Relaxed point defects in MgHg2Te3 (Cc)

Each is one defect in a periodic cell, named by the atoms that it adds and removes. Nearby atoms may have rearranged, and its site needn't be the most stable one. Unless it was free, the lattice is the bulk crystal's, which may come from another functional.

One interstitial Fe atom (FeHg16Mg8Te24, atomic moments summing to 2.1 μB), relaxed in r2SCAN+rVV10:
49
Lattice="-6.6553 -6.8823 7.5117 -6.6553 6.8823 7.5117 -9.2506 -6.8823 -7.5108" pbc="T T T"
Mg -10.651 -8.004 -3.83
Te -11.9 -5.729 -2.851
Te -7.847 -3.332 -2.846
Mg -15.8 -12.541 -0.082
Mg -11.84 -5.669 -0.088
Hg -7.874 -3.292 0.01
Hg -11.91 -1.106 0.045
Hg -3.903 -1.075 0.013
Hg -11.74 -10.15 0.096
Te -9.216 -5.641 0.842
Te -13.205 -7.87 0.908
Te -13.183 -3.45 0.898
Te -5.192 -3.439 0.908
Te -9.205 -0.977 0.939
Te -1.227 -0.994 0.925
Hg -13.62 1.099 3.642
Mg -13.224 -7.949 3.663
Hg -9.231 -5.8 3.671
Hg -17.246 -5.622 3.741
Hg -13.191 -3.48 3.736
Mg -9.178 -1.26 3.686
Hg -17.196 -10.308 3.769
Hg -5.299 -3.382 3.759
Hg -5.373 1.349 3.756
Hg -9.842 2.648 4.195
Te -14.712 -1.266 4.642
Te -6.68 3.682 4.621
Te -18.466 -7.976 4.703
Te -10.623 -8.025 4.667
Te -14.56 -5.754 4.704
Te -6.563 -5.741 4.658
Te -10.511 -3.494 4.65
Te -18.55 -3.349 4.736
Te -6.605 -1.052 4.667
Te -11.033 0.392 4.929
Hg -6.606 3.56 7.446
Mg -14.53 -5.615 7.47
Hg -10.564 -3.397 7.496
Hg -14.531 -1.086 7.459
Hg -6.667 -1.089 7.513
Mg -10.589 1.112 7.577
Te -11.933 -5.672 8.422
Te -19.841 -5.618 8.387
Te -7.889 -3.444 8.433
Te -7.95 1.252 8.405
Te -11.887 -1.12 8.537
Te -15.766 -3.368 8.588
Fe -15.361 -2.232 10.862
Mg -11.802 -1.079 11.287

One interstitial Fe atom (FeHg16Mg8Te24, charge +1, atomic moments summing to 2.9 μB), relaxed in r2SCAN+rVV10:
49
Lattice="-6.6553 -6.8823 7.5117 -6.6553 6.8823 7.5117 -9.2506 -6.8823 -7.5108" pbc="T T T"
Mg -10.626 -7.984 -3.786
Hg -10.532 -3.428 -3.737
Te -11.924 -5.711 -2.861
Te -7.84 -3.334 -2.838
Mg -15.793 -12.532 -0.09
Mg -11.859 -5.651 -0.101
Hg -7.867 -3.305 0.005
Hg -11.907 -1.131 0.036
Hg -11.908 -10.161 0.066
Hg -3.906 -1.126 0.154
Te -13.21 -7.846 0.923
Te -9.236 -5.643 0.851
Te -5.204 -3.477 0.937
Te -13.226 -3.447 0.888
Te -9.213 -1.015 0.94
Te -1.219 -0.971 0.956
Mg -13.188 -7.969 3.672
Hg -9.221 -5.77 3.679
Hg -13.229 -3.486 3.719
Mg -9.144 -1.277 3.684
Hg -13.609 1.096 3.682
Hg -5.376 1.337 3.701
Hg -17.226 -5.665 3.755
Hg -5.267 -3.371 3.794
Hg -9.842 2.78 4.094
Te -10.537 -3.48 4.638
Te -6.744 3.647 4.613
Te -18.486 -7.997 4.702
Te -10.582 -8.037 4.736
Te -14.539 -5.779 4.699
Te -6.554 -5.739 4.651
Te -18.512 -3.366 4.732
Te -14.685 -1.259 4.704
Te -6.582 -1.046 4.679
Te -10.925 0.513 4.875
Mg -14.528 -5.679 7.461
Hg -10.523 -3.409 7.477
Hg -14.533 -1.077 7.523
Hg -6.668 -1.091 7.518
Hg -6.667 3.575 7.477
Mg -10.572 1.102 7.583
Te -19.846 -5.658 8.416
Te -11.926 -5.671 8.391
Te -7.876 -3.441 8.437
Te -7.945 1.243 8.422
Te -15.845 -3.43 8.503
Te -11.878 -1.146 8.516
Fe -15.314 -2.062 10.703
Mg -11.819 -1.094 11.276

One interstitial Fe atom (FeHg16Mg8Te24, charge +3, atomic moments summing to 4.4 μB), relaxed in r2SCAN+rVV10:
49
Lattice="-6.6553 -6.8823 7.5117 -6.6553 6.8823 7.5117 -9.2506 -6.8823 -7.5108" pbc="T T T"
Mg -10.591 -8.031 -3.805
Hg -10.666 -3.527 -3.811
Te -11.93 -5.813 -2.852
Te -7.97 -3.376 -2.928
Hg -7.665 -3.481 -0.188
Mg -11.96 -5.774 -0.115
Hg -12.149 -1.109 -0.103
Hg -11.959 -10.27 -0.013
Hg -3.92 -1.153 -0.001
Te -13.244 -7.969 0.929
Te -9.332 -5.598 0.941
Te -9.35 -1.312 0.935
Te -1.262 -1.028 0.946
Te -5.168 -3.486 0.965
Te -13.18 -3.519 1.076
Fe -10.645 -3.468 1.905
Mg -13.218 -8.034 3.677
Hg -13.197 1.248 3.741
Hg -5.31 -3.426 3.802
Mg -9.247 -1.093 3.754
Hg -5.356 1.109 3.754
Hg -9.196 3.45 3.837
Hg -9.282 -5.804 3.881
Hg -17.343 -5.72 3.853
Hg -13.592 -3.479 4.062
Te -18.605 -8.089 4.638
Te -10.678 -3.388 4.576
Te -10.64 -8.068 4.686
Te -6.615 -5.753 4.663
Te -18.548 -3.371 4.69
Te -6.67 -1.164 4.688
Te -14.638 -1.005 4.685
Te -10.562 1.133 4.671
Te -6.527 3.493 4.673
Te -14.652 -5.918 4.765
Mg -6.621 -5.703 7.421
Hg -14.558 -1.417 7.446
Mg -10.516 1.177 7.424
Hg -7.008 3.458 7.412
Mg -14.659 -5.752 7.526
Hg -6.66 -1.148 7.51
Hg -10.729 -3.417 7.931
Te -12.032 -5.804 8.416
Te -19.936 -5.688 8.433
Te -7.981 -3.477 8.382
Te -11.966 -0.983 8.423
Te -15.972 -3.524 8.51
Te -7.958 1.121 8.512
Mg -11.962 -1.099 11.207
